Relaxed structures: P63/mmc Mg(0001) on P4/mbm V3B2(100)

4 cells of Mg(0001) on 2 of V3B2(100), with [1-100] along [010]; the film is strained by +4.7% and −4.4% in the plane and −0.2% along its normal. The learned potential PET-MAD placed the film on the substrate, for up to three pairs of terminations. DFT then relaxed up to 6 Å on each side of the interface, with the rest of the substrate held and the rest of the film rigid, and the same atoms of each slab alone.

The interface (B16Mg20V24), relaxed in r2SCAN+rVV10:
60
Lattice="0 5.6981 0 -6.0051 0 0 0 0 35.84" pbc="T T F"
V -4.503 0.887 6.615
V -1.501 0.887 6.615
B -3.003 5.132 6.984
B 0 5.132 6.984
V -6.004 2.876 7.368
V -3.001 2.876 7.368
B -3.002 0.696 8.162
B 0.001 0.696 8.162
V -4.503 4.691 8.529
V -1.501 4.691 8.529
V -4.503 1.856 9.318
V -1.5 1.856 9.318
B -3.002 3.481 9.678
B 0 3.481 9.678
V -3.002 0.006 10.352
V 0 0.006 10.352
B -3.002 2.221 10.959
B 0 2.221 10.959
V -4.503 3.864 11.341
V -1.501 3.864 11.341
V -4.503 1.014 12.176
V -1.501 1.014 12.176
B -3.002 5.067 12.551
B 0 5.067 12.551
V -3.002 2.85 13.172
V 0 2.85 13.172
B -3.002 0.624 13.833
B 0 0.624 13.833
V -4.503 4.694 14.184
V -1.501 4.694 14.184
V -4.503 1.825 15.016
V -1.501 1.825 15.016
B -3.002 3.51 15.336
B 0 3.51 15.336
V -3.002 0.004 16.112
V 0 0.004 16.112
B -3.002 2.3 16.597
B 0 2.3 16.597
V -4.503 3.888 16.862
V -1.501 3.888 16.862
Mg -4.503 1.288 18.248
Mg -1.501 1.288 18.248
Mg -3.002 4.368 19.157
Mg 0 4.371 19.157
Mg -6.004 2.209 21.381
Mg -3.002 2.209 21.384
Mg -4.503 5.127 21.638
Mg -1.501 5.127 21.638
Mg -4.503 1.21 24.102
Mg -1.501 1.21 24.102
Mg -3.002 4.059 24.102
Mg 0.001 4.059 24.102
Mg -6.003 2.268 26.691
Mg -3.001 2.268 26.691
Mg -4.502 5.117 26.691
Mg -1.5 5.117 26.691
Mg -4.501 1.208 29.299
Mg -1.499 1.208 29.299
Mg -6.003 4.057 29.299
Mg -3 4.057 29.299

The strained slab of P63/mmc Mg(0001) alone (Mg20), relaxed in r2SCAN+rVV10:
20
Lattice="0 5.6981 0 -6.0051 0 0 0 0 24" pbc="T T F"
Mg -4.506 1.187 6.81
Mg -1.504 1.189 6.806
Mg -3.005 4.037 6.804
Mg -0.002 4.037 6.808
Mg -3.006 2.264 9.414
Mg -0.005 2.261 9.415
Mg -4.511 5.107 9.416
Mg -1.508 5.113 9.414
Mg -4.505 1.194 11.999
Mg -1.503 1.194 11.999
Mg -3.004 4.043 11.999
Mg -0.002 4.043 11.999
Mg -3.003 2.252 14.588
Mg 0 2.252 14.588
Mg -4.504 5.102 14.588
Mg -1.502 5.102 14.588
Mg -4.503 1.193 17.196
Mg -1.501 1.193 17.196
Mg -3.002 4.042 17.196
Mg 0 4.042 17.196

The interface (B16Mg20V24), relaxed in r2SCAN+rVV10:
60
Lattice="0 5.6981 0 -6.0051 0 0 0 0 35.84" pbc="T T F"
V -6.004 0.188 6.664
V -3.002 0.188 6.664
B -3.004 2.226 7.353
B -0.002 2.226 7.353
V -4.505 3.823 7.634
V -1.502 3.823 7.634
V -4.504 0.963 8.396
V -1.502 0.963 8.396
B -3.003 5.029 8.763
B -0.001 5.029 8.763
V -3.002 2.857 9.446
V 0 2.857 9.446
B -3.003 0.626 10.065
B 0 0.626 10.065
V -4.503 4.685 10.455
V -1.501 4.685 10.455
V -4.504 1.834 11.267
V -1.501 1.834 11.267
B -3.003 3.483 11.644
B -0.001 3.483 11.644
V -3.003 5.692 12.284
V 0 5.692 12.284
B -3.003 2.22 12.901
B 0 2.22 12.901
V -4.504 3.879 13.309
V -1.501 3.879 13.309
V -4.504 1 14.077
V -1.501 1 14.077
B -3.003 5.069 14.537
B 0 5.069 14.537
V -3.003 2.859 15.103
V 0 2.859 15.103
B -3.003 0.669 15.735
B 0 0.669 15.735
V -4.504 4.74 16.201
V -1.501 4.74 16.201
V -4.504 1.892 16.784
V -1.502 1.892 16.784
B -3.003 3.456 17.221
B 0 3.456 17.221
Mg -3.003 0.194 18.549
Mg 0 0.194 18.55
Mg -4.504 3.26 19.124
Mg -1.502 3.26 19.124
Mg -4.504 1.258 21.404
Mg -1.502 1.258 21.405
Mg -3.003 4.179 21.565
Mg -0.001 4.179 21.565
Mg -3.003 0.234 24.065
Mg -0.001 0.234 24.065
Mg -4.504 3.083 24.065
Mg -1.502 3.083 24.065
Mg -4.503 1.292 26.654
Mg -1.501 1.292 26.654
Mg -3.002 4.141 26.654
Mg 0.001 4.141 26.654
Mg -6.004 0.232 29.262
Mg -3.001 0.232 29.262
Mg -4.503 3.081 29.262
Mg -1.5 3.081 29.262

The interface (B16Mg20V24), relaxed in r2SCAN+rVV10:
60
Lattice="0 5.6981 0 -6.0051 0 0 0 0 36" pbc="T T F"
B -3.003 2.272 6.574
B 0 2.272 6.574
V -4.505 3.751 6.799
V -1.502 3.751 6.799
V -4.505 0.983 7.494
V -1.503 0.983 7.494
B -6.004 5.019 7.915
B -3.002 5.019 7.915
V -3.002 2.848 8.608
V 0 2.848 8.608
B -3.003 0.637 9.143
B -0.001 0.637 9.143
V -4.503 4.699 9.591
V -1.501 4.699 9.591
V -4.504 1.827 10.389
V -1.501 1.827 10.389
B -3.002 3.487 10.778
B 0 3.487 10.778
V -3.002 0.004 11.397
V 0 0.004 11.397
B -3.003 2.22 12.038
B 0 2.22 12.038
V -4.504 3.868 12.422
V -1.501 3.868 12.424
V -4.504 1.013 13.21
V -1.502 1.009 13.212
B -2.999 5.063 13.62
B -0.004 5.063 13.62
V -2.989 2.848 14.256
V -0.015 2.848 14.255
B -2.996 0.645 14.866
B -0.009 0.645 14.865
V -4.505 4.727 15.297
V -1.502 4.724 15.295
V -4.505 1.858 15.939
V -1.504 1.832 16.016
B -2.997 3.548 16.41
B -0.007 3.547 16.409
V -5.878 0.168 17.077
V -3.139 0.16 17.078
Mg -4.501 3.468 18.325
Mg -1.497 3.89 18.279
Mg -1.525 1.058 19.306
Mg -4.524 0.549 19.558
Mg -1.611 4.705 21.616
Mg -3.077 1.896 21.84
Mg -0.075 1.888 21.839
Mg -4.612 4.643 21.978
Mg -4.598 0.803 24.427
Mg -1.595 0.803 24.427
Mg -3.096 3.652 24.427
Mg -0.094 3.652 24.427
Mg -3.095 1.861 27.015
Mg -0.093 1.861 27.015
Mg -4.596 4.71 27.015
Mg -1.594 4.71 27.015
Mg -4.596 0.801 29.624
Mg -1.593 0.801 29.624
Mg -3.094 3.65 29.624
Mg -0.092 3.65 29.624
